Relaxed structures: amorphous Ni61Ti32B7

A learned potential made each cell by melting and quenching, and DFT then relaxed it at 0 K.

A cell of the glass, with its volume free (B6Ni59Ti31), relaxed in r2SCAN:
96
Lattice="10.4835 0 0 0 10.4835 0 0 0 10.4835" pbc="T T T"
Ti 5.102 0.165 0.018
Ni 1.076 2.794 0.012
Ni 9.37 1.372 0.297
Ni 7.54 10.055 0.414
Ni 5.778 4.727 0.554
Ni 10.058 9.356 0.742
Ti 7.51 2.794 0.751
Ti 8.044 5.781 0.763
Ni 4.858 2.501 0.916
Ni 1.613 4.987 0.869
Ni 3.976 8.603 1.234
Ni 3.256 0.463 1.628
Ni 7.953 8.047 1.552
Ni 5.65 6.717 1.823
Ni 0.705 1.032 1.891
Ti 2.666 2.932 1.864
Ni 1.718 7.191 1.881
Ni 6.407 1.044 2.088
Ni 3.872 5.045 2.067
Ni 10.256 5.623 2.101
Ti 10.201 3.076 2.251
Ti 6.044 9.164 2.386
Ti 8.766 0.103 2.607
Ti 1.582 9.486 2.618
Ni 8.329 4.262 2.82
Ti 5.943 3.734 2.93
Ti 9.883 7.77 2.857
Ti 3.713 7.245 3.271
Ni 4.576 1.802 3.353
Ni 1.838 5.43 3.507
Ti 7.401 6.435 3.502
Ni 2.255 1.404 3.73
Ni 7.835 2.068 3.724
Ni 7.859 8.803 4.011
Ti 3.935 9.976 4.008
Ni 5.275 5.597 4.174
Ni 0.952 3.331 4.252
Ni 10.212 1.25 4.418
B 9.302 3.123 4.536
Ni 6.396 0.14 4.582
Ti 3.389 3.794 4.671
Ti 10.056 5.232 4.652
Ni 5.512 8.09 4.759
Ti 1.36 7.491 4.973
Ni 9.947 9.302 5.042
B 8.398 0.329 5.126
Ni 7.532 4.261 5.136
Ni 1.655 10.231 5.235
Ni 9.026 7.137 5.292
Ti 5.882 2.32 5.566
Ni 3.515 6.298 5.612
Ni 3.865 1.12 5.701
Ni 6.864 6.424 5.934
Ni 1.785 1.998 6.033
Ni 3.227 8.623 6.033
Ni 8.461 2.206 6.073
Ni 1.51 5.154 6.149
Ni 5.195 4.596 6.331
Ni 10.464 3.304 6.501
Ti 7.644 8.887 6.463
Ni 5.257 9.758 6.553
B 1.029 8.979 6.664
Ti 10.176 0.466 6.878
Ni 7.247 0.615 7.066
Ni 8.984 5.061 7.074
B 7.037 4.835 7.154
Ti 5.1 7.447 7.306
Ti 10.045 7.228 7.421
Ti 3.514 2.914 7.569
Ti 2.673 10.461 7.65
Ni 6.447 2.982 7.811
Ni 3.324 5.361 7.821
Ti 2.175 7.409 7.932
Ni 4.974 0.966 8.088
Ni 1.195 2.089 8.271
Ni 7.395 6.651 8.264
Ti 9.104 2.57 8.524
Ti 0.973 4.704 8.61
Ni 0.376 9.149 8.616
Ni 6.567 9.418 8.644
Ti 5.389 4.987 8.842
Ni 8.896 10.417 8.863
Ni 4.114 8.889 9.009
B 9.227 5.82 9.06
Ni 7.762 4.44 9.211
Ni 7.011 1.375 9.413
B 5.14 2.543 9.403
Ni 8.697 8.065 9.626
Ni 3.185 1.604 9.728
Ni 3.417 3.987 9.967
Ti 1.115 0.424 10.113
Ti 6.122 7.719 10.178
Ti 0.276 6.99 10.306
Ti 3.428 6.48 10.421
Ni 2.054 8.717 10.366
Ni 9.819 4.351 10.473

A cell of the glass, with its volume free (B8Ni61Ti32), relaxed in r2SCAN:
101
Lattice="10.6325 0 0 0 10.6325 0 0 0 10.6325" pbc="T T T"
Ni 3.19 5.535 0.189
Ti 7.242 3.483 0.338
Ti 1.004 4.041 0.345
Ni 9.775 9.45 0.344
B 8.886 0.814 0.443
B 2.114 1.605 0.422
B 6.87 5.831 0.464
Ni 3.464 8.804 0.61
Ni 3.317 3.204 0.783
Ti 1.43 7.039 1.02
Ni 8.019 7.638 0.982
Ni 9.601 2.845 1.074
Ti 9.115 5.433 1.464
Ni 5.62 7.921 1.52
Ni 1.389 9.798 1.519
Ni 3.374 0.687 1.615
Ti 5.586 10.376 1.601
Ni 5.513 2.274 1.818
Ti 5.026 4.868 1.886
Ni 8.049 9.935 1.909
Ni 1.327 2.254 2.108
Ni 3.558 6.867 2.065
Ni 7.829 1.601 2.21
Ni 2.423 4.749 2.341
Ti 10.213 0.552 2.418
Ni 6.961 6.098 2.449
Ti 9.818 8.093 2.656
Ni 7.78 3.857 2.945
Ni 0.388 5.715 3.038
Ti 3.478 9.115 3.084
B 2.111 0.536 3.222
Ti 3.453 2.657 3.232
Ni 1.511 7.876 3.228
Ti 10.129 3.526 3.415
Ti 7.052 8.364 3.506
Ni 4.393 0.634 3.812
Ni 5.058 7.007 3.807
Ni 6.744 0.132 3.862
Ni 8.827 6.018 4.123
Ni 5.991 2.736 4.239
Ni 0.894 9.839 4.174
Ni 9.122 9.762 4.316
Ni 0.893 1.628 4.405
Ni 4.29 4.528 4.445
Ti 2.541 6.141 4.391
Ni 1.679 3.902 4.527
Ti 8.459 1.602 4.645
Ti 6.56 5.268 4.744
B 8.765 7.817 5.002
Ni 5.077 9.273 5.014
Ni 0.159 7.282 5.091
Ni 8.281 3.822 5.512
Ni 2.613 8.322 5.47
Ti 2.673 0.072 5.632
Ni 3.728 2.415 5.629
Ni 6.638 7.56 5.727
Ti 5.752 1.023 5.904
Ti 10.499 4.994 5.974
Ni 4.438 6.475 5.988
Ni 10.185 0.557 6.071
Ti 7.788 9.634 6.332
Ni 2.86 4.641 6.508
Ti 1.53 2.527 6.673
Ni 8.63 6.864 6.747
Ti 0.136 8.993 6.682
Ti 5.27 3.902 6.903
Ni 7.918 1.582 7.026
Ni 9.873 2.799 7.175
Ti 2.039 6.755 7.292
Ti 4.699 8.537 7.256
Ni 6.326 6.066 7.546
Ni 2.548 9.31 7.797
Ti 3.858 0.88 7.938
Ti 8.028 4.343 7.941
B 4.343 6.034 7.903
Ni 1.072 0.55 8.071
Ni 10.477 6.459 8.11
Ni 6.404 0.12 8.183
Ni 6.893 8.261 8.167
Ni 0.896 4.331 8.28
Ti 9.363 0.188 8.562
Ni 6.375 2.486 8.581
Ni 9.239 8.413 8.617
Ti 3.226 4.342 8.91
B 0.104 2.551 8.958
Ni 2.088 2.331 9.269
Ni 3.018 7.337 9.279
Ni 8.782 2.293 9.432
B 1.298 6.012 9.541
Ni 7.843 6.352 9.456
Ni 4.829 9.616 9.545
Ni 5.629 4.728 9.583
Ti 0.985 8.942 9.563
Ni 9.56 4.567 9.793
Ti 5.29 7.092 9.902
Ni 2.665 0.047 9.977
Ti 4.693 1.872 10.175
Ti 7.393 9.328 10.153
Ni 10.098 6.928 10.396
Ni 0.246 1.047 10.478
Ni 6.954 0.98 10.539

A cell of the glass, with its volume free (B6Ni61Ti32), relaxed in r2SCAN:
99
Lattice="10.6056 0 0 0 10.6056 0 0 0 10.6056" pbc="T T T"
Ni 4.142 1.027 0.053
Ni 8.806 3.198 0.339
Ni 7.506 5.289 0.399
Ti 6.155 9.94 0.357
Ti 4.977 5.294 0.519
Ni 0.509 4.524 0.59
B 1.536 6.334 0.646
Ti 6.524 2.605 0.91
Ni 9.741 6.637 0.984
Ni 8.426 0.791 1.163
B 2.587 4.914 1.229
Ti 3.199 9.515 1.191
Ni 0.171 10.429 1.177
Ni 3.303 6.986 1.279
Ni 1.049 8.12 1.565
Ti 6.786 7.137 1.692
Ti 9.048 8.888 1.742
Ni 2.334 1.079 1.821
Ti 10.533 2.144 1.915
Ti 4.039 3.028 2.005
Ni 4.866 0.56 2.21
Ti 9.03 4.754 2.281
Ni 5.17 8.652 2.255
Ni 1.825 3.513 2.488
Ni 6.252 4.736 2.54
Ni 8.312 2.6 2.813
Ti 1.144 5.883 2.86
Ni 3.674 5.385 3.015
Ti 7.003 0.181 3.125
Ni 6.055 2.43 3.409
Ti 0.798 9.616 3.413
Ni 9.485 0.405 3.534
Ni 8.012 6.468 3.557
Ni 10.116 7.462 3.559
Ti 3.08 7.789 3.674
Ni 1.364 1.544 3.968
Ni 10.454 3.533 3.985
Ni 7.803 8.744 4.044
Ti 3.938 1.363 4.292
Ni 4.968 9.662 4.261
Ti 5.643 6.672 4.429
Ni 4.805 4.081 4.563
Ni 7.435 4.425 4.638
Ti 2.306 3.906 4.858
Ni 2.484 10.068 4.858
B 8.296 10.534 5.144
Ti 8.514 2.352 5.226
Ti 9.916 5.502 5.211
B 6.213 2.859 5.34
Ni 1.356 7.443 5.374
Ni 6.424 0.874 5.462
Ni 3.524 5.927 5.594
Ti 9.655 8.577 5.754
Ti 0.065 0.773 5.907
Ni 3.84 8.347 5.892
Ni 7.62 6.723 5.977
Ni 2.364 1.687 6.184
Ti 6.555 9.087 6.171
Ni 4.318 0.041 6.448
Ni 0.295 3.23 6.392
Ni 4.632 2.429 6.468
Ti 5.895 4.727 6.664
Ni 8.382 4.438 6.98
Ni 1.266 5.546 6.997
Ni 8.197 0.244 7.139
Ni 5.418 7.083 7.136
Ni 6.93 2.475 7.265
Ni 9.619 6.375 7.338
Ti 2.253 9.778 7.252
B 4.65 8.955 7.639
Ti 2.838 3.734 7.68
Ni 0.719 8.007 7.753
Ti 3.075 7.01 7.899
Ni 8.629 8.42 7.924
Ni 10.414 10.159 7.953
Ni 1.065 1.594 8.136
Ti 9.274 2.465 8.136
Ti 5.717 0.658 8.296
B 5.146 3.136 8.263
Ni 3.428 1.424 8.43
Ti 7.298 6.328 8.581
Ni 4.768 5.305 8.693
Ni 6.387 8.903 8.692
Ni 0.619 3.868 8.786
Ni 6.764 3.859 9.214
Ni 9.082 4.802 9.31
Ni 3.982 9.606 9.343
Ti 0.258 6.314 9.35
Ni 7.52 1.535 9.605
Ti 8.756 10.191 9.656
Ni 2.587 5.278 9.809
Ti 1.561 10.456 9.83
Ni 2.193 7.915 9.937
Ni 4.325 3.333 9.997
Ni 10.353 1.592 10.136
Ni 10.388 8.581 10.078
Ni 5.13 7.6 10.319
Ni 7.922 7.924 10.344
Ti 2.057 2.703 10.441

A cell of the glass, with its volume free (B8Ni61Ti32), relaxed in r2SCAN:
101
Lattice="10.6448 0 0 0 10.6448 0 0 0 10.6448" pbc="T T T"
Ti 8.282 0.431 0.021
Ti 5.993 2.487 0.101
Ni 6.971 5.088 0.087
Ni 4.817 6.533 0.229
Ti 7.032 8.154 0.201
Ti 2.1 9.05 0.173
Ni 0.017 10.225 0.387
Ti 10.562 7.179 0.602
B 3.228 5.215 0.904
Ti 10.491 2.418 0.995
Ni 4.647 8.84 1.111
Ti 3.686 0.628 1.171
Ni 9.462 4.713 1.182
Ni 3.843 3.263 1.258
Ni 1.213 5.251 1.495
Ni 8.192 6.56 1.471
Ni 2.766 7.169 1.455
Ni 8.997 8.843 1.649
Ni 7.878 2.879 1.668
Ti 5.674 4.814 1.959
Ni 6.912 10.051 2.014
Ni 1.335 0.573 2.076
Ni 9.405 0.516 2.268
Ni 5.499 1.694 2.338
Ni 2.762 9.228 2.645
Ni 1.933 2.871 2.679
Ni 4.649 7.212 2.832
Ni 3.239 5.045 2.92
Ni 10.041 6.802 3.127
Ti 10.613 4.259 3.284
Ni 8.099 4.988 3.324
Ti 7.082 7.552 3.26
Ti 0.208 9.368 3.291
Ti 4.985 9.781 3.322
B 8.377 9.621 3.463
Ti 7.594 1.195 3.553
Ti 1.882 6.889 3.649
Ni 0.135 1.76 3.945
Ti 4.184 3.169 3.986
Ni 6.62 3.27 3.957
Ti 2.635 0.776 4.076
Ni 5.429 5.446 4.254
Ni 5.412 1.138 4.748
Ni 8.967 8.308 4.935
Ni 9.286 0.099 4.954
B 0.293 7.666 5.036
Ni 1.989 9.115 4.96
B 0.684 0.158 5.214
B 7.077 4.782 5.178
Ti 9.088 5.974 5.276
Ti 4.301 7.535 5.3
Ti 9.077 3.105 5.405
Ni 3.151 5.381 5.351
Ti 6.88 9.513 5.42
Ti 1.605 3.172 5.505
Ni 0.67 5.437 5.48
Ni 4.163 9.973 5.551
Ni 6.95 6.919 5.654
Ni 7.389 1.16 6.081
Ni 3.688 1.912 6.183
Ti 5.989 3.018 6.441
Ni 1.841 7.329 6.488
Ni 0.055 9.281 6.51
Ni 2.121 0.284 6.649
Ni 10.616 1.314 6.678
Ni 5.468 5.415 6.676
B 10.499 7.219 6.676
Ni 7.796 4.83 7.024
Ni 3.644 4.016 7.153
Ni 5.621 8.219 7.192
Ti 5.254 0.157 7.505
Ni 0.005 3.565 7.47
Ni 3.191 9.056 7.492
Ni 8.553 2.53 7.615
Ti 8.43 7.863 7.567
Ti 8.797 0.038 7.656
Ni 9.824 5.704 7.733
Ti 1.679 5.303 7.842
Ni 3.814 6.586 7.877
Ti 1.997 2.296 8.279
Ni 4.616 2.235 8.532
B 2.289 7.739 8.595
Ni 6.929 1.347 8.746
Ni 6.434 3.798 8.699
Ti 6.383 6.321 8.712
Ni 0.357 7.584 8.681
Ti 0.93 10.152 8.667
Ni 6.966 9.455 8.764
Ni 3.407 0.254 9.205
Ni 10.184 1.688 9.189
Ti 4.509 8.555 9.381
Ti 4.212 4.523 9.485
Ti 8.729 3.787 9.625
Ni 8.752 6.454 9.672
Ni 9.195 8.948 9.707
Ni 0.153 5.024 9.84
Ni 2.363 6.343 9.98
B 3.454 2.26 10.161
Ni 2.032 3.781 10.409
Ni 1.655 1.293 10.469
Ni 5.74 10.619 10.503

A cell of the glass, with its volume free (B6Ni61Ti32), relaxed in r2SCAN:
99
Lattice="10.5912 0 0 0 10.5912 0 0 0 10.5912" pbc="T T T"
Ni 8.952 6.901 0.044
Ti 9.574 4.116 0.198
Ni 7.202 5.187 0.465
Ti 3.341 2.829 0.577
Ti 7.48 1.197 0.72
Ni 2.116 7.662 0.7
Ni 4.725 0.773 0.844
Ni 5.749 3.113 0.769
Ti 4.782 5.393 0.782
Ni 0.408 5.953 0.841
Ni 4.28 7.835 1.266
Ni 1.074 2.426 1.428
B 7.92 7.892 1.489
Ni 2.257 4.77 1.565
Ti 2.444 10.262 1.571
Ni 10.514 0.279 1.809
Ni 8.003 3.321 1.776
Ti 5.967 9.416 1.769
Ti 0.032 8.2 1.87
Ni 8.307 9.783 2.011
B 9.766 2.391 2.08
Ni 6.275 6.807 2.068
Ni 10.548 4.231 2.552
Ti 8.563 5.88 2.59
Ni 4.171 3.656 2.737
Ni 2.739 1.646 2.946
Ti 6.002 1.878 2.946
Ni 8.431 1.255 3.008
Ni 6.393 4.514 3.081
Ni 1.133 6.309 3.178
Ni 2.724 8.394 3.176
Ti 3.562 6.112 3.262
Ni 4.309 10.582 3.35
Ni 7.618 8.117 3.614
Ni 5.033 8.278 3.61
Ni 0.194 1.757 3.743
Ni 1.405 10.21 3.817
Ni 8.81 3.363 3.986
Ti 1.961 3.638 3.999
Ti 9.607 9.909 3.996
Ni 9.771 7.406 4.243
Ni 6.818 10.395 4.158
Ti 6.104 6.347 4.604
B 7.746 4.777 4.791
Ti 10.266 5.168 4.859
Ti 4.22 1.953 4.988
Ni 6.548 3.128 5.117
Ni 4.315 4.572 5.05
Ti 1.31 8.083 5.243
Ni 2.014 1.067 5.474
Ti 8.273 1.418 5.484
Ti 3.879 9.67 5.54
Ni 2.061 5.712 5.551
Ni 4.016 7.179 5.556
Ni 6.197 8.697 5.696
Ni 8.112 6.491 5.887
Ni 8.68 8.812 5.868
Ni 10.538 2.586 5.982
Ni 10.443 0.049 6.117
Ni 5.892 0.778 6.325
Ni 2.654 3.235 6.339
Ni 8.756 4.157 6.416
Ni 6.404 4.918 6.702
Ni 10.473 6.751 6.795
B 10.311 8.774 7.028
Ni 5.03 3.055 7.052
Ni 3.603 1.018 7.399
Ti 0.903 4.407 7.391
Ti 3.807 5.255 7.374
Ti 5.883 7.232 7.412
B 9.496 1.313 7.517
Ni 7.315 2.497 7.461
B 1.728 6.479 7.586
Ni 3.073 7.882 7.62
Ti 1.858 9.803 7.676
Ti 7.45 9.879 7.656
Ti 1.275 1.744 7.839
Ni 5.013 9.564 7.84
Ni 8.682 7.786 8.217
Ni 9.584 3.107 8.434
Ni 10.002 10.147 8.405
Ti 7.987 5.362 8.504
Ni 3.309 3.235 8.73
Ti 5.408 1.637 9.036
Ni 8.198 1.045 9.087
Ni 10.41 5.558 9.052
Ni 5.52 4.676 9.169
Ti 0.499 7.789 9.252
Ni 4.261 7.032 9.491
Ti 2.349 5.584 9.744
Ni 2.535 1.02 9.835
Ni 7.486 3.208 9.791
Ni 1.124 3.425 9.789
Ti 3.808 9.446 9.863
Ni 6.342 10.084 9.937
Ti 6.536 7.578 10.119
Ti 10.377 1.312 10.261
Ni 0.984 9.773 10.331
Ti 8.84 9.342 10.357

A cell of the glass, with its volume free (B8Ni61Ti32), relaxed in r2SCAN:
101
Lattice="10.635 0 0 0 10.635 0 0 0 10.635" pbc="T T T"
Ti 2.076 4.444 0.045
Ni 4.553 5.173 0.006
Ni 9.718 9.234 0.23
Ti 5.311 9.909 0.244
Ti 6.314 3.53 0.323
Ni 8.761 2.752 0.445
Ni 8.124 0.427 0.541
Ni 9.529 5.211 0.58
Ni 7.182 5.726 0.736
Ni 1.014 0.017 0.78
B 10.493 3.655 1.146
Ni 1.536 2.414 1.207
Ni 0.888 6.4 1.231
Ti 2.651 8.45 1.184
Ni 7.231 8.77 1.247
Ti 3.169 0.601 1.663
Ti 9.297 7.515 1.714
Ni 5.519 1.422 1.829
Ni 3.196 5.852 1.848
Ti 5.328 7.211 1.798
Ti 3.806 3.328 2.194
Ni 0.628 8.761 2.221
B 6.967 10.529 2.211
Ti 10.158 1.74 2.369
Ni 5.647 4.819 2.39
Ni 7.769 1.744 2.548
Ni 9.123 10.056 2.564
Ti 8.274 4.172 2.672
Ni 5.073 9.694 2.679
Ni 7.453 6.595 2.893
Ti 1.258 4.366 2.959
Ni 9.955 5.839 3.178
B 1.944 2.023 3.276
Ni 1.129 0.075 3.366
Ni 1.588 6.798 3.406
Ni 3.641 7.868 3.434
B 3.018 9.803 3.58
Ni 3.968 1.156 3.84
Ti 7.48 8.913 3.967
Ni 6.54 0.485 4.181
Ti 3.886 5.47 4.197
Ni 10.036 8.317 4.213
Ni 5.777 7.217 4.433
Ni 8.412 2.714 4.618
Ti 5.707 2.784 4.556
Ni 2.826 3.244 4.644
Ni 6.571 4.909 4.57
Ni 0.469 2.164 4.719
B 0.25 6.498 4.796
Ti 9.503 0.33 5.102
Ti 8.413 6.465 5.102
Ti 1.74 8.455 5.154
Ti 4.699 9.338 5.152
Ti 10.173 4.287 5.254
Ti 2.272 0.626 5.468
Ni 1.827 5.624 5.738
Ni 3.786 7.25 5.993
Ni 4.971 0.808 6.139
B 3.812 2.387 6.138
B 6.797 7.989 6.07
Ni 8.769 8.711 6.264
Ni 7.224 1.637 6.388
Ni 4.411 4.293 6.356
Ni 6.817 9.969 6.462
Ni 6.016 6.15 6.577
Ni 10.46 7.074 6.609
Ni 9.465 2.553 6.826
Ti 7.452 4.11 6.756
Ti 1.759 3.296 6.916
Ni 0.596 9.534 6.995
Ni 0.614 1.238 7.283
Ni 8.998 0.185 7.461
Ni 9.783 4.945 7.471
Ni 5.557 8.219 7.644
Ti 3.211 9.309 7.596
Ni 1.835 7.434 7.694
Ni 3.153 1.269 7.751
Ti 8.143 6.772 7.786
Ti 5.332 2.33 8.039
Ti 3.855 6.072 8.097
Ni 1.482 5.167 8.266
Ni 5.233 10.459 8.432
B 1.626 0.083 8.467
Ni 9.711 8.629 8.494
Ni 5.852 4.597 8.585
Ni 3.456 3.669 8.726
Ti 7.997 2.14 8.784
Ti 7.551 9.633 9.039
Ti 10.427 3.472 9.295
Ni 8.149 4.764 9.347
Ni 1.721 1.952 9.493
Ti 0.03 6.634 9.499
Ni 1.337 9.023 9.52
Ti 10.205 0.515 9.579
Ni 4.071 8.31 9.622
Ti 6.031 6.966 9.665
Ni 3.148 10.614 9.91
Ni 6.209 1.298 10.084
Ni 2.467 6.737 10.083
Ni 8.354 7.382 10.093
Ni 3.989 2.268 10.612
